Relaxed structures: Fe6GaGe

In Fe6GaGe, one Ge atom in 4 was replaced by Si or Pb. All runs used one cell of 32 atoms, in which the atoms and the lattice relaxed.

Fe6GaGe (P4/mmm), spin-polarized, relaxed in PBEsol (GPAW):
{"group": "P4/mmm", "cell": {"a": 3.609, "c": 7.221}, "sites": [["Fe", "1a", 0, 0, 0], ["Fe", "1b", 0, 0, 0.5], ["Fe", "4i", 0, 0.5, 0.2511], ["Ga", "1c", 0.5, 0.5, 0], ["Ge", "1d", 0.5, 0.5, 0.5]]}

Si substituting for Ge in Fe6GaGe (P4/mmm), 1 in 4, spin-polarized, relaxed in r2SCAN (VASP):
{"group": "I4/mmm", "cell": {"a": 7.28, "c": 14.549}, "sites": [["Fe", "8f", 0.25, 0.25, 0.25], ["Fe", "8h", 0.2477, 0.2477, 0.5], ["Fe", "16n", 0, 0.2477, 0.376], ["Fe", "16n", 0, 0.2504, 0.1246], ["Ga", "4d", 0, 0.5, 0.25], ["Ga", "4e", 0, 0, 0.2496], ["Ge", "2a", 0, 0, 0], ["Ge", "4c", 0, 0.5, 0], ["Si", "2b", 0, 0, 0.5]]}

Si substituting for Ge in Fe6GaGe (P4/mmm), 1 in 4, spin-polarized, relaxed in PBEsol (GPAW):
{"group": "I4/mmm", "cell": {"a": 7.205, "c": 14.412}, "sites": [["Fe", "8f", 0.25, 0.25, 0.25], ["Fe", "8h", 0.2479, 0.2479, 0.5], ["Fe", "16n", 0, 0.2479, 0.3764], ["Fe", "16n", 0, 0.2504, 0.1241], ["Ga", "4d", 0, 0.5, 0.25], ["Ga", "4e", 0, 0, 0.2496], ["Ge", "2a", 0, 0, 0], ["Ge", "4c", 0, 0.5, 0], ["Si", "2b", 0, 0, 0.5]]}

Pb substituting for Ge in Fe6GaGe (P4/mmm), 1 in 4, spin-polarized, relaxed in r2SCAN (VASP):
{"group": "I4/mmm", "cell": {"a": 7.367, "c": 14.691}, "sites": [["Fe", "8f", 0.25, 0.25, 0.25], ["Fe", "8h", 0.2423, 0.2423, 0], ["Fe", "16n", 0, 0.248, 0.1266], ["Fe", "16n", 0, 0.2583, 0.372], ["Ga", "4d", 0, 0.5, 0.25], ["Ga", "4e", 0, 0, 0.2522], ["Ge", "2a", 0, 0, 0], ["Ge", "4c", 0, 0.5, 0], ["Pb", "2b", 0, 0, 0.5]]}

Pb substituting for Ge in Fe6GaGe (P4/mmm), 1 in 4, spin-polarized, relaxed in PBEsol (GPAW):
{"group": "I4/mmm", "cell": {"a": 7.272, "c": 14.561}, "sites": [["Fe", "8f", 0.25, 0.25, 0.25], ["Fe", "8h", 0.2425, 0.2425, 0], ["Fe", "16n", 0, 0.2481, 0.1259], ["Fe", "16n", 0, 0.2579, 0.3728], ["Ga", "4d", 0, 0.5, 0.25], ["Ga", "4e", 0, 0, 0.2521], ["Ge", "2a", 0, 0, 0], ["Ge", "4c", 0, 0.5, 0], ["Pb", "2b", 0, 0, 0.5]]}
